Relaxed structures from a DFT study of the ligand transfer F* + AlH(CH3)2 → H* + AlF(CH3)2, which hands H to a top Zr atom (originally bonded to 6 F) on β-ZrF4(100)

They can include metastable forms and reference structures, such as a clean host or a free molecule. Learned potentials proposed many of the starting structures, and made any amorphous part.

A slab (AlC2F128H7Zr32), relaxed in r2SCAN+rVV10 with the first 54 atoms held:
170
Lattice="12.5928 0 0 3.1541 12.1914 0 0 0 30" pbc="T T F"
F 8.293 0.229 6.013
F 3.203 1.425 6
F 3.574 6.325 6.014
F 11.076 7.521 6
F 10.513 4.226 6.604
F 6.764 6.041 6.618
F 5.794 10.322 6.604
F 14.638 12.137 6.618
F 1.495 4.386 6.896
F 9.369 10.482 6.896
F 5.878 0.895 7.079
F 13.751 6.991 7.079
F 4.005 3.724 7.285
F 11.879 9.819 7.285
Zr 4.113 1.719 7.613
Zr 2.83 5.574 7.57
Zr 11.987 7.815 7.613
Zr 10.704 11.67 7.57
F 10.845 2.102 8.087
F 6.126 8.197 8.088
F 8.74 5.354 8.188
F 4.021 11.45 8.188
F 11.486 5.972 8.32
F 6.767 12.068 8.32
F 4.787 5.819 8.4
F 12.66 11.915 8.4
Zr 11.532 0.152 8.48
Zr 10.416 4.125 8.471
Zr 6.812 6.248 8.48
Zr 5.697 10.221 8.471
F 7.436 0.999 9.049
F 2.662 2.151 9
F 2.717 7.094 9.049
F 10.536 8.247 9.001
F 0.376 1.393 9.327
F 5.309 2.244 9.284
F 8.855 3.015 9.265
F 12.305 3.808 9.312
F 6.688 4.335 9.289
F 8.249 7.488 9.327
F 13.182 8.34 9.285
F 4.135 9.111 9.265
F 7.586 9.904 9.312
F 14.561 10.431 9.289
F 2.225 4.56 9.396
F 10.1 10.656 9.396
F 10.72 0.757 10.428
Zr 7.088 2.545 10.386
Zr 1.327 2.974 10.4
F 10.132 5.055 10.414
F 6.001 6.853 10.428
Zr 2.369 8.641 10.386
Zr 9.201 9.069 10.4
F 5.413 11.15 10.414
F 6.205 0.958 11.442
F 1.834 1.199 11.444
F 14.085 7.054 11.448
F 9.703 7.279 11.448
F 8.638 1.645 11.507
F 3.096 3.348 11.493
F 5.618 3.476 11.546
F 8.027 4.049 11.48
F 13.403 4.645 11.548
F 3.923 7.736 11.48
F 10.96 9.425 11.495
F 3.31 10.146 11.461
F 8.662 10.741 11.53
F 12.276 2.464 11.556
F 7.567 8.55 11.563
F 13.493 9.582 11.551
F 12.211 0.096 12.349
Zr 9.385 5.389 12.349
Zr 4.662 11.489 12.34
Zr 10.61 1.465 12.367
F 10.288 3.486 12.388
F 7.496 6.187 12.382
Zr 5.888 7.563 12.366
F 5.578 9.587 12.375
F 5.099 5.683 12.751
F 11.391 5.681 12.778
F 6.67 11.786 12.765
F 12.959 11.795 12.768
F 2.701 5.195 13.14
F 12.476 7.882 13.15
F 10.557 11.261 13.107
F 4.617 1.792 13.176
Zr 4.3 3.82 13.167
Zr 13.405 5.996 13.169
Zr 12.177 9.911 13.171
Zr 8.677 12.074 13.152
F 1.507 0.663 13.954
F 6.927 1.241 13.958
F 9.325 1.814 14.028
F 2.655 2.858 14.029
F 6.253 3.646 14.034
F 13.086 4.072 14.035
F 9.389 6.749 13.963
F 2.166 7.368 13.988
F 4.569 7.889 13.956
F 8.376 10.131 14.025
F 3.912 10.437 14.011
F 11.819 1.864 14.055
F 8.672 4.32 14.084
F 7.087 7.976 14.071
F 10.548 8.92 14.06
F 14.094 9.758 14.067
F 4.869 0.161 15.088
Zr 0.977 2.323 15.132
Zr 7.792 2.706 15.107
F 4.193 4.59 15.111
F 12.72 6.3 15.129
Zr 8.854 8.402 15.136
Zr 3.114 8.843 15.131
F 12.009 10.701 15.089
F 4.903 9.237 16.095
F 0.255 0.711 16.241
F 8.222 0.943 16.226
F 2.629 1.495 16.199
F 6.03 2.188 16.17
F 8.055 6.758 16.162
F 3.498 7.031 16.166
F 13.94 8.355 16.236
F 1.875 3.912 16.261
F 10.486 7.504 16.263
F 9.759 9.961 16.258
F 9.493 3.11 16.355
F 12.124 3.089 16.374
F 7.315 4.225 16.472
F 7.455 9.139 16.481
F 2.726 10.369 16.474
Zr 4.48 1.1 17.044
Zr 3.348 5.142 17.044
Zr 12.403 7.262 17.063
Zr 11.219 11.221 17.05
F 6.686 11.465 17.143
F 13.262 11.596 17.145
F 5.392 5.751 17.182
F 11.594 5.35 17.333
F 4.106 3.206 17.363
F 14.117 6.095 17.431
F 11.934 9.281 17.377
F 9.351 12.133 17.392
Zr 10.719 3.59 17.932
Zr 7.297 5.751 17.862
Zr 15.184 11.894 17.925
F 10.966 1.518 18.04
F 9.253 5.225 18.018
Zr 5.986 9.58 17.951
F 4.451 11.001 18.228
F 7.077 7.639 18.471
F 4.61 8.401 18.567
H 0.598 1.016 18.878
F 4.367 1.102 18.914
F 3.493 5.254 18.91
F 12.253 7.26 18.94
F 11.321 11.373 18.918
F 12.408 3.463 19.116
F 6.895 4.81 19.436
F 9.697 3.242 19.481
F 6.88 10.123 19.52
F 14.61 11.07 19.511
H 2.925 3.027 19.873
Al 13.103 2.13 20.193
C 2.298 2.671 20.69
H 10.765 1.257 20.913
H 2.835 1.842 21.16
C 11.698 1.549 21.397
H 2.246 3.48 21.426
H 12.037 0.692 21.987
H 11.453 2.346 22.106

A slab (AlC2F128H7Zr32), relaxed in r2SCAN+rVV10 with the first 54 atoms held:
170
Lattice="12.5928 0 0 3.1541 12.1914 0 0 0 30" pbc="T T F"
F 8.293 0.229 6.013
F 3.203 1.425 6
F 3.574 6.325 6.014
F 11.076 7.521 6
F 10.513 4.226 6.604
F 6.764 6.041 6.618
F 5.794 10.322 6.604
F 14.638 12.137 6.618
F 1.495 4.386 6.896
F 9.369 10.482 6.896
F 5.878 0.895 7.079
F 13.751 6.991 7.079
F 4.005 3.724 7.285
F 11.879 9.819 7.285
Zr 4.113 1.719 7.613
Zr 2.83 5.574 7.57
Zr 11.987 7.815 7.613
Zr 10.704 11.67 7.57
F 10.845 2.102 8.087
F 6.126 8.197 8.088
F 8.74 5.354 8.188
F 4.021 11.45 8.188
F 11.486 5.972 8.32
F 6.767 12.068 8.32
F 4.787 5.819 8.4
F 12.66 11.915 8.4
Zr 11.532 0.152 8.48
Zr 10.416 4.125 8.471
Zr 6.812 6.248 8.48
Zr 5.697 10.221 8.471
F 7.436 0.999 9.049
F 2.662 2.151 9
F 2.717 7.094 9.049
F 10.536 8.247 9.001
F 0.376 1.393 9.327
F 5.309 2.244 9.284
F 8.855 3.015 9.265
F 12.305 3.808 9.312
F 6.688 4.335 9.289
F 8.249 7.488 9.327
F 13.182 8.34 9.285
F 4.135 9.111 9.265
F 7.586 9.904 9.312
F 14.561 10.431 9.289
F 2.225 4.56 9.396
F 10.1 10.656 9.396
F 10.72 0.757 10.428
Zr 7.088 2.545 10.386
Zr 1.327 2.974 10.4
F 10.132 5.055 10.414
F 6.001 6.853 10.428
Zr 2.369 8.641 10.386
Zr 9.201 9.069 10.4
F 5.413 11.15 10.414
F 6.205 0.958 11.443
F 1.834 1.199 11.444
F 14.085 7.054 11.448
F 9.703 7.279 11.447
F 8.638 1.645 11.506
F 3.096 3.347 11.493
F 5.618 3.476 11.546
F 8.027 4.049 11.479
F 13.403 4.645 11.548
F 3.923 7.736 11.48
F 10.961 9.424 11.495
F 3.31 10.147 11.461
F 8.661 10.741 11.529
F 12.276 2.464 11.556
F 7.567 8.55 11.563
F 13.494 9.581 11.552
Zr 9.385 5.389 12.349
Zr 4.662 11.488 12.341
F 12.211 0.096 12.35
Zr 10.61 1.464 12.367
F 10.288 3.486 12.388
F 7.496 6.187 12.382
Zr 5.888 7.563 12.366
F 5.578 9.587 12.376
F 5.099 5.683 12.751
F 11.391 5.681 12.777
F 6.67 11.786 12.765
F 12.96 11.794 12.766
F 2.701 5.195 13.141
F 12.476 7.882 13.149
F 10.557 11.26 13.104
F 4.618 1.793 13.178
Zr 4.3 3.82 13.167
Zr 13.405 5.996 13.169
Zr 12.176 9.911 13.172
Zr 8.677 12.073 13.152
F 1.507 0.663 13.954
F 6.927 1.239 13.96
F 9.324 1.813 14.026
F 2.655 2.858 14.027
F 6.254 3.647 14.034
F 13.085 4.072 14.036
F 9.389 6.749 13.963
F 2.166 7.368 13.988
F 4.569 7.889 13.955
F 8.377 10.129 14.024
F 3.911 10.437 14.01
F 11.818 1.865 14.057
F 8.67 4.321 14.082
F 7.087 7.975 14.071
F 10.55 8.92 14.062
F 14.092 9.757 14.069
F 4.869 0.158 15.088
Zr 0.978 2.323 15.131
Zr 7.792 2.706 15.107
F 4.194 4.589 15.111
F 12.72 6.3 15.129
Zr 8.854 8.401 15.137
Zr 3.114 8.842 15.131
F 12.007 10.707 15.086
F 4.904 9.238 16.094
F 0.258 0.709 16.24
F 8.224 0.949 16.232
F 2.63 1.495 16.198
F 6.028 2.189 16.167
F 8.053 6.756 16.162
F 3.5 7.031 16.166
F 13.942 8.353 16.238
F 9.502 3.118 16.339
F 1.878 3.914 16.26
F 10.485 7.502 16.264
F 9.759 9.961 16.258
F 12.13 3.088 16.38
F 7.32 4.219 16.481
F 7.455 9.139 16.482
F 2.727 10.368 16.474
Zr 4.48 1.1 17.044
Zr 3.349 5.142 17.044
Zr 11.219 11.222 17.05
Zr 12.403 7.261 17.064
F 6.685 11.465 17.143
F 13.262 11.593 17.143
F 5.395 5.747 17.183
F 11.597 5.348 17.334
F 4.106 3.206 17.365
F 14.118 6.095 17.432
F 11.934 9.281 17.372
F 9.351 12.134 17.39
Zr 10.713 3.588 17.929
Zr 7.299 5.751 17.865
Zr 15.184 11.894 17.922
F 10.964 1.516 18.032
F 9.258 5.233 18.019
Zr 5.985 9.58 17.952
F 4.451 11.004 18.229
F 7.073 7.639 18.471
F 4.606 8.404 18.567
H 0.59 1.019 18.881
F 4.368 1.102 18.913
F 3.494 5.256 18.91
F 12.25 7.263 18.94
F 11.321 11.369 18.917
F 12.382 3.463 19.137
F 9.654 3.22 19.449
F 6.901 4.816 19.443
F 6.88 10.123 19.52
F 14.608 11.077 19.511
H 2.919 3.014 19.857
Al 13.097 2.126 20.2
C 2.291 2.682 20.683
H 10.738 1.338 20.923
H 2.829 1.868 21.177
C 11.698 1.533 21.403
H 2.239 3.512 21.396
H 11.992 0.614 21.919
H 11.519 2.289 22.175

A slab (AlC2F128H7Zr32), relaxed in r2SCAN+rVV10 with the first 54 atoms held:
170
Lattice="12.5928 0 0 3.1541 12.1914 0 0 0 30" pbc="T T F"
F 8.293 0.229 6.013
F 3.203 1.425 6
F 3.574 6.325 6.014
F 11.076 7.521 6
F 10.513 4.226 6.604
F 6.764 6.041 6.618
F 5.794 10.322 6.604
F 14.638 12.137 6.618
F 1.495 4.386 6.896
F 9.369 10.482 6.896
F 5.878 0.895 7.079
F 13.751 6.991 7.079
F 4.005 3.724 7.285
F 11.879 9.819 7.285
Zr 4.113 1.719 7.613
Zr 2.83 5.574 7.57
Zr 11.987 7.815 7.613
Zr 10.704 11.67 7.57
F 10.845 2.102 8.087
F 6.126 8.197 8.088
F 8.74 5.354 8.188
F 4.021 11.45 8.188
F 11.486 5.972 8.32
F 6.767 12.068 8.32
F 4.787 5.819 8.4
F 12.66 11.915 8.4
Zr 11.532 0.152 8.48
Zr 10.416 4.125 8.471
Zr 6.812 6.248 8.48
Zr 5.697 10.221 8.471
F 7.436 0.999 9.049
F 2.662 2.151 9
F 2.717 7.094 9.049
F 10.536 8.247 9.001
F 0.376 1.393 9.327
F 5.309 2.244 9.284
F 8.855 3.015 9.265
F 12.305 3.808 9.312
F 6.688 4.335 9.289
F 8.249 7.488 9.327
F 13.182 8.34 9.285
F 4.135 9.111 9.265
F 7.586 9.904 9.312
F 14.561 10.431 9.289
F 2.225 4.56 9.396
F 10.1 10.656 9.396
F 10.72 0.757 10.428
Zr 7.088 2.545 10.386
Zr 1.327 2.974 10.4
F 10.132 5.055 10.414
F 6.001 6.853 10.428
Zr 2.369 8.641 10.386
Zr 9.201 9.069 10.4
F 5.413 11.15 10.414
F 1.838 1.196 11.443
F 14.083 7.042 11.43
F 9.699 7.282 11.444
F 6.204 0.956 11.454
F 8.634 1.642 11.486
F 3.099 3.356 11.491
F 8.024 4.058 11.459
F 3.921 7.737 11.486
F 10.954 9.423 11.507
F 3.31 10.153 11.46
F 8.653 10.748 11.531
F 12.279 2.463 11.561
F 5.617 3.468 11.552
F 13.412 4.635 11.559
F 7.562 8.557 11.56
F 13.502 9.569 11.566
Zr 9.383 5.389 12.345
Zr 4.658 11.488 12.345
F 12.207 0.099 12.361
Zr 10.604 1.463 12.362
F 10.281 3.482 12.386
F 7.495 6.196 12.378
Zr 5.887 7.562 12.372
F 5.572 9.586 12.382
F 12.964 11.781 12.735
F 5.096 5.677 12.765
F 11.394 5.678 12.765
F 6.664 11.777 12.792
F 12.464 7.886 13.131
F 10.561 11.261 13.088
Zr 8.68 12.069 13.149
F 4.608 1.779 13.185
Zr 4.298 3.809 13.171
F 2.7 5.196 13.18
Zr 13.406 6.006 13.157
Zr 12.179 9.921 13.188
F 1.483 0.665 13.947
F 2.175 7.407 13.939
F 6.897 1.195 14.013
F 9.274 1.764 13.971
F 2.624 2.851 13.999
F 6.252 3.622 14.035
F 8.62 4.334 14.022
F 9.407 6.763 13.96
F 4.583 7.889 13.97
F 8.395 10.15 14.047
F 3.897 10.426 14.021
F 11.786 1.884 14.073
F 13.062 4.081 14.061
F 7.107 7.984 14.068
F 10.572 8.946 14.111
F 14.067 9.766 14.11
F 4.819 0.177 15.124
Zr 0.952 2.333 15.129
Zr 7.814 2.704 15.114
F 4.202 4.518 15.133
F 12.749 6.325 15.098
Zr 8.866 8.393 15.149
Zr 3.103 8.832 15.144
F 12.012 10.774 15.104
F 2.639 1.464 16.144
F 9.61 3.174 16.058
F 3.494 6.98 16.135
F 4.885 9.206 16.125
F 0.241 0.679 16.2
F 5.978 2.188 16.155
F 8.067 6.728 16.167
F 8.191 0.965 16.284
F 1.921 3.874 16.263
F 10.462 7.56 16.283
F 13.967 8.295 16.258
F 9.739 10.051 16.285
F 12.186 3.056 16.492
F 7.388 4.163 16.529
F 7.461 9.108 16.47
F 2.685 10.359 16.499
Zr 4.453 1.069 16.994
Zr 3.382 5.122 17.049
F 11.491 5.347 17.135
F 5.446 5.715 17.095
Zr 12.387 7.202 17.062
Zr 11.238 11.228 17.091
F 6.72 11.415 17.114
F 11.969 9.282 17.327
F 13.262 11.681 17.277
F 4.119 3.142 17.442
F 14.116 6.028 17.443
F 6.127 0.042 17.563
Zr 10.63 3.548 17.924
Zr 7.323 5.709 17.893
Zr 15.272 11.9 17.947
Zr 6.02 9.499 17.957
F 9.268 5.292 18.189
F 4.482 10.883 18.213
F 11.218 1.55 18.256
F 7.129 7.616 18.473
F 8.973 2.814 18.566
F 4.672 8.307 18.603
H 0.892 0.957 18.705
F 3.588 1.069 18.861
F 3.638 5.348 18.888
F 12.216 7.207 18.928
F 11.23 11.244 18.963
H 1.6 3.769 19.349
F 11.508 3.988 19.533
F 6.751 4.858 19.465
F 6.957 10.123 19.474
F 14.753 11.202 19.612
Al 2.069 1.284 19.919
C 1.904 3.191 20.225
H 2.829 3.635 20.6
H 4.788 11.142 20.946
H 1.128 3.371 20.974
C 5.231 12.085 21.268
H 6.248 11.862 21.603
H 1.514 0.229 22.144

A slab (F127HZr32), relaxed in r2SCAN+rVV10 with the first 54 atoms held:
160
Lattice="12.5928 0 0 3.1541 12.1914 0 0 0 30" pbc="T T F"
F 8.293 0.229 6.014
F 3.203 1.425 6
F 3.574 6.325 6.014
F 11.076 7.521 6
F 10.513 4.226 6.604
F 6.764 6.041 6.618
F 5.794 10.322 6.604
F 14.638 12.137 6.618
F 1.495 4.386 6.896
F 9.369 10.482 6.896
F 5.878 0.895 7.079
F 13.751 6.991 7.079
F 4.005 3.724 7.285
F 11.879 9.819 7.285
Zr 4.113 1.719 7.613
Zr 2.83 5.574 7.57
Zr 11.987 7.815 7.613
Zr 10.704 11.67 7.57
F 10.845 2.102 8.087
F 6.126 8.197 8.088
F 8.74 5.354 8.188
F 4.021 11.45 8.188
F 11.486 5.972 8.32
F 6.767 12.068 8.32
F 4.787 5.819 8.4
F 12.66 11.915 8.4
Zr 11.532 0.152 8.48
Zr 10.416 4.125 8.471
Zr 6.812 6.248 8.48
Zr 5.697 10.221 8.471
F 7.436 0.999 9.049
F 2.662 2.151 9
F 2.717 7.094 9.049
F 10.536 8.247 9.001
F 0.376 1.393 9.327
F 5.309 2.244 9.284
F 8.855 3.015 9.265
F 12.305 3.808 9.312
F 6.688 4.335 9.289
F 8.249 7.488 9.327
F 13.182 8.34 9.285
F 4.135 9.111 9.265
F 7.586 9.904 9.312
F 14.561 10.431 9.289
F 2.225 4.56 9.396
F 10.1 10.656 9.396
F 10.72 0.757 10.428
Zr 7.088 2.545 10.386
Zr 1.327 2.974 10.4
F 10.132 5.055 10.414
F 6.001 6.853 10.428
Zr 2.369 8.641 10.386
Zr 9.201 9.069 10.4
F 5.413 11.15 10.414
F 14.081 7.042 11.423
F 9.704 7.289 11.444
F 6.192 0.966 11.453
F 1.836 1.196 11.455
F 8.638 1.64 11.492
F 3.114 3.35 11.463
F 8.031 4.051 11.459
F 13.396 4.633 11.544
F 3.92 7.738 11.489
F 10.954 9.441 11.512
F 3.315 10.149 11.457
F 8.669 10.748 11.531
F 12.284 2.457 11.574
F 5.628 3.469 11.564
F 7.56 8.559 11.562
F 13.5 9.575 11.561
Zr 9.38 5.388 12.342
Zr 4.661 11.486 12.346
F 12.208 0.092 12.356
Zr 10.607 1.461 12.368
F 10.292 3.482 12.392
F 7.496 6.193 12.353
Zr 5.887 7.561 12.365
F 5.574 9.587 12.392
F 5.1 5.685 12.76
F 11.386 5.685 12.755
F 6.666 11.786 12.793
F 12.958 11.78 12.75
F 2.696 5.204 13.115
Zr 13.398 5.998 13.142
F 12.469 7.885 13.112
F 10.558 11.262 13.147
F 4.6 1.79 13.228
Zr 4.297 3.819 13.165
Zr 12.173 9.914 13.189
Zr 8.684 12.077 13.162
F 6.928 1.263 13.95
F 2.577 2.877 13.917
F 2.175 7.375 13.947
F 1.48 0.639 13.978
F 9.312 1.78 13.99
F 8.617 4.332 14.021
F 9.386 6.758 13.955
F 4.574 7.888 13.975
F 8.371 10.095 13.994
F 3.881 10.421 14.011
F 11.816 1.83 14.102
F 6.225 3.658 14.075
F 13.046 4.087 14.053
F 7.074 7.939 14.076
F 10.575 8.93 14.11
F 14.072 9.745 14.085
F 4.959 0.112 15.117
Zr 0.99 2.34 15.114
Zr 7.816 2.714 15.121
F 4.139 4.561 15.106
F 12.724 6.333 15.075
Zr 8.836 8.394 15.134
Zr 3.093 8.812 15.12
F 12.04 10.746 15.131
F 2.775 1.542 16.028
F 9.583 3.178 16.107
F 4.83 9.278 16.133
F 8.24 0.929 16.245
F 6.057 2.19 16.194
F 8.063 6.751 16.198
F 3.502 7.014 16.173
F 13.953 8.3 16.239
F 1.886 3.877 16.263
F 10.438 7.557 16.266
F 9.709 10.002 16.257
F 0.484 0.763 16.41
F 12.14 3.054 16.424
F 7.411 9.138 16.449
F 7.374 4.209 16.529
F 15.201 10.382 16.451
Zr 4.494 1.114 17.045
Zr 12.357 7.211 17.032
Zr 3.347 5.13 17.062
F 11.443 5.361 17.083
Zr 11.165 11.207 17.073
F 6.67 11.476 17.104
F 5.397 5.711 17.184
F 11.952 9.274 17.309
F 4.126 3.218 17.385
F 14.073 6.039 17.403
F 13.219 11.679 17.411
F 9.342 12.161 17.47
Zr 10.694 3.558 17.925
Zr 7.307 5.735 17.907
Zr 5.99 9.61 17.948
Zr 15.175 11.865 17.862
F 9.241 5.209 18.215
F 4.451 11.112 18.216
F 11.51 1.566 18.332
F 7.002 7.651 18.442
F 9.158 2.664 18.634
F 4.561 8.531 18.62
F 4.2 1.115 18.897
F 3.459 5.258 18.926
F 12.175 7.196 18.898
F 11.188 11.164 18.947
F 11.676 4.042 19.457
F 6.79 4.908 19.508
F 6.925 10.166 19.483
H 15.014 11.428 19.632
